Relaxed surfaces of Y3Fe5O12 (Ia-3d)

Miller indices refer to the conventional cell with roughly a = 12.4 Å. A slab's termination, or an adsorbate's site, needn't be the most stable one. Unless it was free, the lattice is the bulk crystal's, which may come from another functional.

A (100) slab with H2O added as an adsorbate (40 Fe, 2 H, 97 O and 24 Y atoms, net moment 40 μB), relaxed in r2SCAN with the first 46 atoms held:
163
Lattice="12.3533 0 0 0 12.3533 0 0 0 27.6533" pbc="T T F"
Fe 7.102 2.908 6.616
O 8.974 2.945 6.589
Fe 0.925 9.444 6.616
O 2.797 9.408 6.589
O 2.778 3.249 6.721
O 8.955 9.105 6.721
O 8.013 0.307 7.299
O 4.419 5.886 7.341
O 10.596 6.467 7.341
O 1.837 12.047 7.299
O 5.868 1.898 7.482
O 12.046 10.455 7.481
O 6.927 4.436 7.608
O 0.75 7.917 7.608
Fe 3.199 4.567 7.843
Fe 9.376 7.787 7.842
Fe 9.258 1.53 7.877
Fe 3.081 10.824 7.877
Y 2.906 1.603 8.011
Y 9.083 10.751 8.01
Fe 6.271 0.011 8.082
Y 9.368 4.704 8.067
Fe 12.311 6.127 8.096
Fe 6.135 6.226 8.096
Y 3.192 7.65 8.067
Fe 0.095 12.342 8.082
O 10.546 0.285 8.417
O 11.622 4.361 8.421
O 5.446 7.992 8.42
O 4.369 12.068 8.418
O 0.68 1.741 8.465
O 6.856 10.612 8.465
O 1.884 5.78 8.581
O 8.061 6.573 8.581
O 8.613 2.686 9.234
O 3.855 3.401 9.234
O 10.031 8.953 9.234
O 2.436 9.667 9.234
Fe 0 3.088 9.525
Y 6.177 3.088 9.525
Y 0 9.265 9.525
Fe 6.177 9.265 9.525
O 6.513 0.699 9.84
O 5.84 5.477 9.84
O 12.017 6.876 9.84
O 0.337 11.654 9.84
O 2.8 1.2 10.393
O 9.579 4.956 10.39
O 3.406 7.394 10.389
O 8.973 11.154 10.393
O 11.117 2.371 10.745
O 1.259 3.775 10.733
O 7.432 8.572 10.732
O 4.946 9.993 10.738
Fe 3.138 3.09 11.047
Y 1.562 6.127 11.035
Y 7.737 6.212 11.044
Fe 9.31 9.261 11.039
Fe 1.556 0 11.078
Fe 7.733 0.003 11.077
Y 10.821 0.012 11.089
Fe 9.255 3.071 11.072
Fe 4.646 6.183 11.085
Fe 10.82 6.169 11.082
Fe 3.082 9.289 11.062
Y 4.644 12.345 11.09
O 4.994 2.378 11.449
O 7.4 3.784 11.408
O 1.229 8.573 11.399
O 11.163 9.977 11.439
O 8.923 1.23 11.796
O 3.464 4.936 11.773
O 9.628 7.409 11.772
O 2.749 11.127 11.791
O 0.352 0.689 12.299
O 12.037 5.474 12.285
O 5.865 6.869 12.298
O 6.532 11.668 12.303
Y 0.021 3.079 12.599
Y 6.199 9.274 12.59
Fe 6.208 3.092 12.681
Fe 0.033 9.268 12.662
O 2.405 2.757 12.918
O 9.966 3.414 12.948
O 3.817 8.945 12.919
O 8.575 9.59 12.914
O 4.327 0.312 13.428
O 8.071 5.84 13.449
O 1.898 6.495 13.405
O 10.497 12.045 13.427
O 6.904 1.855 13.884
O 5.52 4.333 13.88
O 11.693 8.021 13.85
O 0.719 10.511 13.857
Fe 3.107 1.534 14.106
Y 3.115 4.63 14.147
Fe 3.114 7.706 14.094
Y 9.299 7.712 14.122
Fe 9.28 10.817 14.095
Fe 6.167 0.037 14.174
Y 9.278 1.543 14.16
Fe 9.277 4.624 14.173
Fe 6.231 6.141 14.168
Fe 0.062 6.204 14.152
Y 3.097 10.814 14.163
Fe 12.345 12.329 14.179
O 11.704 1.855 14.485
O 0.721 4.325 14.453
O 6.875 8.029 14.475
O 5.518 10.497 14.477
O 10.53 5.835 14.845
O 1.866 0.368 14.863
O 4.348 6.538 14.863
O 8.037 11.973 14.864
O 3.849 2.722 15.314
O 2.358 8.892 15.302
O 10.023 9.624 15.301
O 8.57 3.439 15.424
Fe 0.055 3.101 15.666
Fe 6.182 9.255 15.656
Y 0.029 9.268 15.903
O 5.809 0.642 16.025
Y 6.219 3.077 15.969
O 0.42 6.828 16.02
O 11.989 11.664 16.017
O 6.578 5.544 16.062
O 9.699 1.117 16.524
O 2.705 4.959 16.52
O 8.891 7.384 16.507
O 3.495 11.135 16.528
O 11.034 3.665 16.821
O 4.867 8.772 16.939
O 1.292 2.589 16.983
O 7.484 9.736 16.963
Y 1.559 0.034 17.144
Fe 3.251 3.059 17.09
Y 4.606 6.166 17.133
Y 10.875 6.181 17.098
Fe 2.908 9.233 17.086
Fe 9.467 9.27 17.078
Y 7.721 12.277 17.133
Fe 9.196 2.861 17.185
Fe 1.531 6.136 17.379
Fe 7.647 6.325 17.364
Fe 4.657 12.341 17.355
Fe 10.87 12.281 17.388
O 4.852 3.948 17.53
O 11.051 8.397 17.507
O 1.345 10.121 17.524
O 7.514 2.146 17.562
O 3.402 1.262 17.833
O 2.802 7.422 17.845
O 9.562 11.047 17.866
O 8.98 5.109 18.064
O 12.159 0.805 18.416
O 0.218 5.273 18.423
O 6.391 7.097 18.487
Y 6.139 9.297 18.55
O 5.939 11.471 18.45
Y 12.147 3.064 18.587
H 8.973 4.643 18.91
O 9.992 2.88 19.163
H 9.559 2.251 19.745

A (100) slab with H2O added as an adsorbate (40 Fe, 2 H, 97 O and 24 Y atoms, net moment 40 μB), relaxed in r2SCAN with the first 46 atoms held:
163
Lattice="12.3533 0 0 0 12.3533 0 0 0 27.6533" pbc="T T F"
Fe 7.102 2.908 6.616
O 8.974 2.945 6.589
Fe 0.925 9.444 6.616
O 2.797 9.408 6.589
O 2.778 3.249 6.721
O 8.955 9.105 6.721
O 8.013 0.307 7.299
O 4.419 5.886 7.341
O 10.596 6.467 7.341
O 1.837 12.047 7.299
O 5.868 1.898 7.482
O 12.046 10.455 7.481
O 6.927 4.436 7.608
O 0.75 7.917 7.608
Fe 3.199 4.567 7.843
Fe 9.376 7.787 7.842
Fe 9.258 1.53 7.877
Fe 3.081 10.824 7.877
Y 2.906 1.603 8.011
Y 9.083 10.751 8.01
Fe 6.271 0.011 8.082
Y 9.368 4.704 8.067
Fe 12.311 6.127 8.096
Fe 6.135 6.226 8.096
Y 3.192 7.65 8.067
Fe 0.095 12.342 8.082
O 10.546 0.285 8.417
O 11.622 4.361 8.421
O 5.446 7.992 8.42
O 4.369 12.068 8.418
O 0.68 1.741 8.465
O 6.856 10.612 8.465
O 1.884 5.78 8.581
O 8.061 6.573 8.581
O 8.613 2.686 9.234
O 3.855 3.401 9.234
O 10.031 8.953 9.234
O 2.436 9.667 9.234
Fe 0 3.088 9.525
Y 6.177 3.088 9.525
Y 0 9.265 9.525
Fe 6.177 9.265 9.525
O 6.513 0.699 9.84
O 5.84 5.477 9.84
O 12.017 6.876 9.84
O 0.337 11.654 9.84
O 2.798 1.201 10.395
O 9.579 4.958 10.389
O 3.404 7.395 10.389
O 8.973 11.152 10.393
O 11.12 2.363 10.738
O 1.259 3.775 10.733
O 7.432 8.575 10.733
O 4.944 9.992 10.738
Fe 3.137 3.093 11.047
Y 1.562 6.13 11.039
Y 7.735 6.22 11.041
Fe 9.312 9.26 11.044
Fe 1.555 0 11.079
Y 10.821 0.009 11.089
Fe 9.259 3.066 11.06
Fe 4.645 6.183 11.086
Fe 10.821 6.17 11.083
Fe 3.08 9.289 11.064
Y 4.642 12.344 11.094
Fe 7.73 12.351 11.077
O 4.991 2.377 11.445
O 7.403 3.78 11.408
O 1.228 8.574 11.404
O 11.165 9.978 11.44
O 8.922 1.226 11.79
O 3.461 4.937 11.772
O 9.632 7.413 11.773
O 2.746 11.127 11.793
O 0.352 0.688 12.303
O 12.038 5.475 12.289
O 5.861 6.873 12.296
O 6.529 11.664 12.304
Y 0.025 3.08 12.6
Y 6.197 9.271 12.593
Fe 6.206 3.09 12.675
Fe 0.031 9.268 12.668
O 2.404 2.762 12.923
O 9.988 3.406 12.92
O 3.813 8.947 12.921
O 8.576 9.59 12.92
O 4.322 0.311 13.434
O 8.068 5.858 13.421
O 1.899 6.495 13.414
O 10.496 12.042 13.429
O 11.685 8.02 13.85
O 6.889 1.841 13.869
O 5.512 4.331 13.874
O 0.714 10.512 13.868
Fe 3.102 1.534 14.109
Y 9.274 1.536 14.144
Fe 9.289 4.645 14.099
Fe 3.116 7.708 14.101
Y 9.293 7.716 14.141
Fe 9.278 10.817 14.103
Fe 6.165 0.032 14.181
Y 3.114 4.635 14.154
Fe 6.234 6.141 14.178
Fe 0.06 6.209 14.161
Y 3.093 10.814 14.169
Fe 12.344 12.328 14.185
O 11.703 1.858 14.485
O 0.708 4.323 14.469
O 6.88 8.028 14.476
O 5.519 10.496 14.482
O 10.525 5.821 14.846
O 1.863 0.373 14.876
O 4.36 6.547 14.864
O 8.039 11.98 14.869
O 3.846 2.723 15.318
O 8.526 3.462 15.307
O 2.362 8.894 15.309
O 10.026 9.623 15.306
Fe 0.051 3.089 15.677
Fe 6.192 9.255 15.661
Y 6.177 3.086 15.944
Y 0.024 9.27 15.92
O 5.811 0.655 16.037
O 0.407 6.838 16.017
O 11.983 11.691 16.031
O 6.588 5.519 16.053
O 9.673 1.196 16.515
O 2.719 4.973 16.507
O 8.892 7.367 16.539
O 3.492 11.14 16.529
O 11.037 3.612 16.876
O 7.502 9.74 16.95
O 1.307 2.608 16.993
Fe 9.121 3.048 17.043
O 4.883 8.775 16.951
Fe 3.255 3.064 17.098
Y 4.643 6.18 17.141
Y 10.846 6.177 17.112
Fe 2.917 9.241 17.092
Fe 9.466 9.279 17.085
Y 7.729 12.329 17.14
Y 1.552 0.033 17.157
Fe 1.544 6.154 17.355
Fe 7.718 6.193 17.395
Fe 4.662 12.332 17.366
Fe 10.842 12.351 17.367
O 7.533 2.219 17.544
O 4.846 3.95 17.537
O 11.045 8.404 17.52
O 1.346 10.132 17.529
O 3.399 1.255 17.839
O 2.815 7.432 17.838
O 9.562 11.085 17.841
O 9.007 4.922 17.956
O 12.112 0.876 18.434
O 0.246 5.286 18.408
O 5.952 11.46 18.445
O 6.439 7.068 18.46
Y 6.188 9.266 18.546
Y 12.211 3.108 18.604
H 9.551 4.205 19.084
O 10.12 3.513 19.662
H 9.498 2.98 20.164

A (100) slab with H2O added as an adsorbate (40 Fe, 2 H, 97 O and 24 Y atoms, net moment 40 μB), relaxed in r2SCAN with the first 46 atoms held:
163
Lattice="12.3533 0 0 0 12.3533 0 0 0 27.6533" pbc="T T F"
Fe 7.102 2.908 6.616
O 8.974 2.945 6.589
Fe 0.925 9.444 6.616
O 2.797 9.408 6.589
O 2.778 3.249 6.721
O 8.955 9.105 6.721
O 8.013 0.307 7.299
O 4.419 5.886 7.341
O 10.596 6.467 7.341
O 1.837 12.047 7.299
O 5.868 1.898 7.482
O 12.046 10.455 7.481
O 6.927 4.436 7.608
O 0.75 7.917 7.608
Fe 3.199 4.567 7.843
Fe 9.376 7.787 7.842
Fe 9.258 1.53 7.877
Fe 3.081 10.824 7.877
Y 2.906 1.603 8.011
Y 9.083 10.751 8.01
Fe 6.271 0.011 8.082
Y 9.368 4.704 8.067
Fe 12.311 6.127 8.096
Fe 6.135 6.226 8.096
Y 3.192 7.65 8.067
Fe 0.095 12.342 8.082
O 10.546 0.285 8.417
O 11.622 4.361 8.421
O 5.446 7.992 8.42
O 4.369 12.068 8.418
O 0.68 1.741 8.465
O 6.856 10.612 8.465
O 1.884 5.78 8.581
O 8.061 6.573 8.581
O 8.613 2.686 9.234
O 3.855 3.401 9.234
O 10.031 8.953 9.234
O 2.436 9.667 9.234
Fe 0 3.088 9.525
Y 6.177 3.088 9.525
Y 0 9.265 9.525
Fe 6.177 9.265 9.525
O 6.513 0.699 9.84
O 5.84 5.477 9.84
O 12.017 6.876 9.84
O 0.337 11.654 9.84
O 2.798 1.202 10.395
O 9.58 4.957 10.389
O 3.402 7.393 10.387
O 8.976 11.154 10.392
O 11.122 2.363 10.742
O 1.255 3.775 10.737
O 7.434 8.576 10.731
O 4.944 9.993 10.736
Fe 3.133 3.098 11.046
Y 1.56 6.127 11.041
Y 7.736 6.218 11.04
Fe 9.313 9.26 11.042
Fe 1.555 0.002 11.077
Fe 7.734 0.002 11.076
Y 10.819 0.015 11.087
Fe 9.26 3.065 11.064
Fe 4.642 6.181 11.083
Fe 10.822 6.166 11.085
Fe 3.081 9.285 11.058
Y 4.645 12.346 11.087
O 4.989 2.378 11.442
O 7.404 3.781 11.406
O 1.228 8.572 11.405
O 11.164 9.98 11.439
O 8.923 1.228 11.792
O 3.457 4.938 11.773
O 9.634 7.413 11.766
O 2.746 11.126 11.789
O 0.355 0.694 12.305
O 12.036 5.467 12.295
O 5.858 6.875 12.291
O 6.535 11.665 12.301
Y 0.02 3.087 12.623
Y 6.199 9.27 12.589
Fe 6.203 3.092 12.672
Fe 0.026 9.264 12.666
O 2.397 2.771 12.927
O 9.988 3.406 12.924
O 3.815 8.938 12.912
O 8.576 9.59 12.918
O 4.332 0.314 13.421
O 8.068 5.862 13.418
O 1.89 6.48 13.419
O 10.502 12.049 13.429
O 11.677 8.014 13.842
O 6.893 1.849 13.87
O 5.501 4.333 13.861
O 0.707 10.51 13.867
Fe 3.114 1.537 14.093
Fe 9.286 4.646 14.103
Fe 3.111 7.7 14.091
Y 9.296 7.718 14.135
Y 3.107 10.808 14.142
Fe 9.278 10.825 14.093
Fe 6.175 0.035 14.175
Y 9.276 1.549 14.167
Y 3.103 4.631 14.167
Fe 6.224 6.143 14.168
Fe 0.049 6.195 14.17
Fe 12.349 12.334 14.163
O 11.703 1.858 14.511
O 0.682 4.307 14.521
O 6.869 8.031 14.469
O 5.52 10.501 14.471
O 1.878 0.362 14.848
O 10.526 5.812 14.858
O 4.342 6.538 14.869
O 8.045 11.985 14.871
O 3.844 2.717 15.315
O 8.551 3.46 15.319
O 2.369 8.898 15.295
O 10.043 9.642 15.296
Fe 0.018 3.072 15.747
Fe 6.198 9.266 15.656
Y 6.199 3.093 15.937
Y 0.03 9.257 15.91
O 5.822 0.658 16.032
O 6.573 5.521 16.026
O 0.404 6.863 16.002
O 12.012 11.714 16.031
O 9.677 1.199 16.522
O 2.697 4.955 16.539
O 8.892 7.399 16.501
O 3.507 11.151 16.506
O 4.889 8.798 16.944
O 7.506 9.744 16.944
O 1.307 2.532 17.026
O 11.056 3.58 17.013
Y 1.632 0.005 17.098
Fe 3.268 3.047 17.097
Fe 9.121 3.142 17.111
Y 4.652 6.168 17.146
Y 10.827 6.178 17.132
Fe 2.935 9.242 17.074
Fe 9.46 9.267 17.062
Y 7.726 0.007 17.15
Fe 1.551 6.203 17.335
Fe 7.717 6.211 17.349
Fe 10.799 12.308 17.292
Fe 4.69 12.328 17.365
O 7.543 2.231 17.526
O 4.853 3.944 17.524
O 11.043 8.414 17.516
O 1.361 10.135 17.512
O 3.427 1.243 17.838
O 8.98 4.946 17.826
O 2.837 7.45 17.824
O 9.559 11.076 17.837
O 0.245 5.416 18.424
O 6.432 7.072 18.431
O 5.967 11.46 18.445
O 12.136 0.755 18.522
Y 6.198 9.262 18.546
Y 0.05 3.278 18.739
H 11.988 0.642 19.471
O 12.015 2.626 20.667
H 11.802 2.635 21.596

A (100) slab with H2O added as an adsorbate (40 Fe, 2 H, 97 O and 24 Y atoms, net moment 40 μB), relaxed in r2SCAN with the first 46 atoms held:
163
Lattice="12.3533 0 0 0 12.3533 0 0 0 27.6533" pbc="T T F"
Y 0 3.088 6.589
Y 6.177 9.265 6.589
O 12.105 0.885 6.718
O 0.248 5.292 6.717
O 6.424 7.062 6.717
O 5.928 11.468 6.718
O 3.373 1.27 7.281
O 8.98 4.907 7.281
O 2.803 7.447 7.281
O 9.549 11.084 7.281
O 7.461 2.216 7.658
O 4.892 3.961 7.658
O 11.069 8.392 7.658
O 1.284 10.138 7.658
Fe 4.653 0.015 7.791
Fe 1.523 6.192 7.79
Fe 7.7 6.161 7.79
Fe 10.83 12.338 7.791
Y 7.711 0.003 8
Fe 3.301 3.091 7.988
Fe 9.053 3.085 7.988
Y 4.642 6.174 8
Y 10.819 6.18 7.999
Fe 2.876 9.267 7.988
Fe 9.477 9.262 7.989
Y 1.535 12.35 8
O 1.314 2.613 8.181
O 11.039 3.564 8.181
O 4.862 8.79 8.181
O 7.491 9.74 8.181
O 9.648 1.193 8.589
O 2.705 4.984 8.588
O 8.882 7.37 8.587
O 3.471 11.16 8.589
O 5.788 0.653 9.161
O 6.565 5.524 9.161
O 0.388 6.829 9.161
O 11.965 11.7 9.162
Fe 0 3.088 9.452
Y 6.177 3.088 9.452
Y 0 9.265 9.452
Fe 6.177 9.265 9.452
O 3.788 2.752 9.766
O 8.566 3.425 9.766
O 2.389 8.928 9.766
O 9.964 9.602 9.766
O 1.853 0.361 10.28
O 10.496 5.814 10.285
O 4.319 6.542 10.285
O 8.038 11.989 10.275
O 11.675 1.862 10.663
O 0.683 4.31 10.661
O 6.853 8.04 10.664
O 5.506 10.493 10.663
Fe 6.175 0.007 10.962
Y 9.288 1.533 10.956
Fe 3.084 1.555 11.006
Y 3.062 4.646 10.971
Fe 9.26 4.625 11.013
Fe 0.025 6.183 10.974
Fe 6.192 6.172 10.973
Fe 3.089 7.733 11.023
Y 9.234 7.707 10.961
Y 3.11 10.816 10.956
Fe 9.267 10.799 11.014
Fe 12.34 12.344 10.973
O 6.889 1.859 11.318
O 5.467 4.327 11.324
O 11.648 8.024 11.331
O 0.7 10.496 11.327
O 4.318 0.337 11.687
O 8.037 5.837 11.713
O 1.868 6.515 11.716
O 10.484 12.022 11.711
O 2.383 2.757 12.221
O 9.956 3.407 12.221
O 3.802 8.95 12.224
O 8.549 9.592 12.217
Fe 6.184 3.096 12.526
Fe 0.004 9.257 12.542
Y 0.002 3.079 12.579
Y 6.167 9.272 12.585
O 0.344 0.708 12.842
O 12.019 5.446 12.835
O 5.833 6.893 12.843
O 6.538 11.662 12.832
O 2.755 11.128 13.326
O 8.907 1.229 13.361
O 3.412 4.932 13.376
O 9.574 7.414 13.358
O 4.94 2.389 13.704
O 11.09 9.934 13.716
O 7.387 3.781 13.762
O 1.231 8.586 13.765
Y 4.628 0.001 13.963
Y 10.806 0.021 14.025
Fe 4.603 6.189 14.038
Fe 10.774 6.158 14.001
Fe 7.709 0.013 14.084
Fe 3.084 3.085 14.12
Fe 9.247 3.061 14.089
Y 1.537 6.128 14.088
Y 7.697 6.228 14.071
Fe 3.089 9.306 14.126
Fe 9.25 9.257 14.091
Fe 1.554 12.341 14.052
O 11.106 2.383 14.446
O 1.22 3.742 14.458
O 7.383 8.597 14.461
O 4.96 10.017 14.469
O 2.817 1.147 14.791
O 9.535 4.98 14.758
O 3.378 7.389 14.761
O 8.97 11.179 14.78
O 5.834 5.479 15.249
O 11.988 6.868 15.211
O 0.295 11.582 15.202
O 6.417 0.701 15.269
Y 6.109 3.107 15.622
Y 12.322 9.233 15.637
Fe 12.335 3.065 15.743
Fe 6.168 9.298 15.761
O 8.582 2.702 15.919
O 3.832 3.38 15.923
O 9.945 8.939 15.939
O 2.468 9.678 15.939
O 1.826 5.741 16.551
O 7.991 6.633 16.621
O 10.545 0.354 16.703
O 0.708 1.686 16.675
O 11.557 4.363 16.774
O 5.38 8.006 16.79
O 6.987 10.589 16.773
Fe 6.035 6.219 17.026
Fe 12.269 6.151 16.982
Fe 0.091 12.27 16.998
Y 9.305 4.716 17.052
Y 3.069 7.661 17.096
Y 9.237 10.856 17.104
O 4.404 11.974 17.057
Fe 6.28 12.35 17.072
Y 2.929 1.52 17.169
Fe 9.257 1.583 17.28
Fe 3.13 4.532 17.305
Fe 9.326 7.777 17.291
O 0.66 7.908 17.435
Fe 3.026 10.748 17.421
O 6.871 4.463 17.524
O 11.894 10.457 17.544
O 5.88 1.905 17.648
O 8.05 0.318 17.83
O 4.34 5.863 17.773
O 10.524 6.497 17.761
O 1.776 12.013 17.848
O 2.76 3.196 18.422
Fe 7.068 2.943 18.525
O 8.936 2.996 18.563
O 9.219 9.165 18.622
O 2.598 9.332 18.603
Fe 0.642 9.361 18.66
H 9.961 9.083 19.254
O 11.84 9.081 20.07
H 12.086 8.591 20.857

A (100) slab (40 Fe, 96 O and 24 Y atoms, net moment 40 μB), relaxed in r2SCAN with the first 46 atoms held:
160
Lattice="12.3533 0 0 0 12.3533 0 0 0 27.6533" pbc="T T F"
Y 0 3.088 6.589
Y 6.177 9.265 6.589
O 12.105 0.885 6.718
O 0.248 5.292 6.717
O 6.424 7.062 6.717
O 5.928 11.468 6.718
O 3.373 1.27 7.281
O 8.98 4.907 7.281
O 2.803 7.447 7.281
O 9.549 11.084 7.281
O 7.461 2.216 7.658
O 4.892 3.961 7.658
O 11.069 8.392 7.658
O 1.284 10.138 7.658
Fe 4.653 0.015 7.791
Fe 1.523 6.192 7.79
Fe 7.7 6.161 7.79
Fe 10.83 12.338 7.791
Y 7.711 0.003 8
Fe 3.301 3.091 7.988
Fe 9.053 3.085 7.988
Y 4.642 6.174 8
Y 10.819 6.18 7.999
Fe 2.876 9.267 7.988
Fe 9.477 9.262 7.989
Y 1.535 12.35 8
O 1.314 2.613 8.181
O 11.039 3.564 8.181
O 4.862 8.79 8.181
O 7.491 9.74 8.181
O 9.648 1.193 8.589
O 2.705 4.984 8.588
O 8.882 7.37 8.587
O 3.471 11.16 8.589
O 5.788 0.653 9.161
O 6.565 5.524 9.161
O 0.388 6.829 9.161
O 11.965 11.7 9.162
Fe 0 3.088 9.452
Y 6.177 3.088 9.452
Y 0 9.265 9.452
Fe 6.177 9.265 9.452
O 3.788 2.752 9.766
O 8.566 3.425 9.766
O 2.389 8.928 9.766
O 9.964 9.602 9.766
O 1.855 0.362 10.279
O 10.498 5.813 10.287
O 4.322 6.54 10.286
O 8.031 11.991 10.279
O 11.679 1.86 10.663
O 0.676 4.313 10.662
O 6.854 8.041 10.662
O 5.503 10.493 10.664
Fe 6.165 0.01 10.97
Y 9.288 1.533 10.955
Fe 3.085 1.555 11.01
Y 3.059 4.647 10.966
Fe 9.264 4.623 11.017
Fe 0.024 6.183 10.975
Fe 6.201 6.171 10.975
Fe 3.087 7.73 11.016
Y 9.236 7.707 10.967
Y 3.111 10.82 10.955
Fe 9.261 10.798 11.01
Fe 12.342 12.344 10.969
O 6.885 1.858 11.322
O 5.471 4.329 11.327
O 11.647 8.025 11.327
O 0.708 10.495 11.322
O 4.309 0.335 11.702
O 8.043 5.837 11.715
O 1.866 6.517 11.713
O 10.486 12.018 11.701
O 2.371 2.763 12.213
O 9.967 3.405 12.223
O 3.79 8.948 12.222
O 8.548 9.591 12.215
Fe 6.187 3.097 12.531
Fe 0.01 9.256 12.531
Y 12.349 3.079 12.58
Y 6.173 9.275 12.581
O 0.339 0.693 12.842
O 12.024 5.455 12.845
O 5.848 6.899 12.845
O 6.515 11.66 12.843
O 8.92 1.229 13.343
O 2.743 11.124 13.344
O 3.408 4.935 13.366
O 9.585 7.419 13.368
O 4.925 2.401 13.697
O 11.102 9.952 13.698
O 7.395 3.774 13.772
O 1.217 8.577 13.771
Y 4.617 0.003 14.01
Fe 4.611 6.183 14.019
Fe 10.788 6.17 14.02
Y 10.794 12.349 14.005
Fe 7.709 0.025 14.064
Fe 3.077 3.087 14.102
Fe 9.255 3.055 14.101
Y 1.538 6.123 14.095
Y 7.715 6.231 14.096
Fe 3.078 9.297 14.098
Fe 9.255 9.266 14.105
Fe 1.531 12.328 14.065
O 11.114 2.356 14.458
O 1.213 3.744 14.461
O 7.391 8.609 14.463
O 4.938 9.994 14.458
O 3.388 7.386 14.75
O 2.776 1.17 14.763
O 9.564 4.967 14.751
O 8.956 11.186 14.768
O 6.447 0.778 15.233
O 5.829 5.476 15.24
O 12.007 6.877 15.241
O 0.267 11.578 15.236
Y 6.101 3.132 15.619
Y 12.281 9.223 15.62
Fe 12.337 3.055 15.742
Fe 6.161 9.298 15.743
O 8.625 2.692 15.934
O 3.819 3.387 15.914
O 9.996 8.969 15.919
O 2.444 9.66 15.93
O 1.838 5.756 16.552
O 8.015 6.597 16.557
O 0.7 1.678 16.697
O 6.875 10.676 16.7
O 10.56 0.299 16.848
O 11.584 4.359 16.776
O 5.408 7.994 16.775
O 4.38 12.051 16.82
Fe 6.262 0.079 17.021
Fe 12.266 6.141 17.015
Fe 6.089 6.211 17.016
Fe 0.09 12.277 17.027
Y 2.917 1.554 17.144
Y 9.326 4.726 17.058
Y 3.15 7.627 17.055
Y 9.089 10.803 17.148
Fe 9.277 1.568 17.309
Fe 3.139 4.54 17.307
Fe 9.316 7.816 17.31
Fe 3.097 10.787 17.3
O 6.896 4.45 17.514
O 0.721 7.897 17.516
O 5.826 1.932 17.647
O 12.018 10.418 17.65
O 7.991 0.371 17.838
O 4.378 5.851 17.761
O 10.556 6.503 17.76
O 1.821 11.991 17.837
O 2.744 3.211 18.422
O 8.926 9.145 18.428
Fe 7.083 2.919 18.509
Fe 0.907 9.422 18.518
O 8.949 2.995 18.576
O 2.773 9.36 18.57
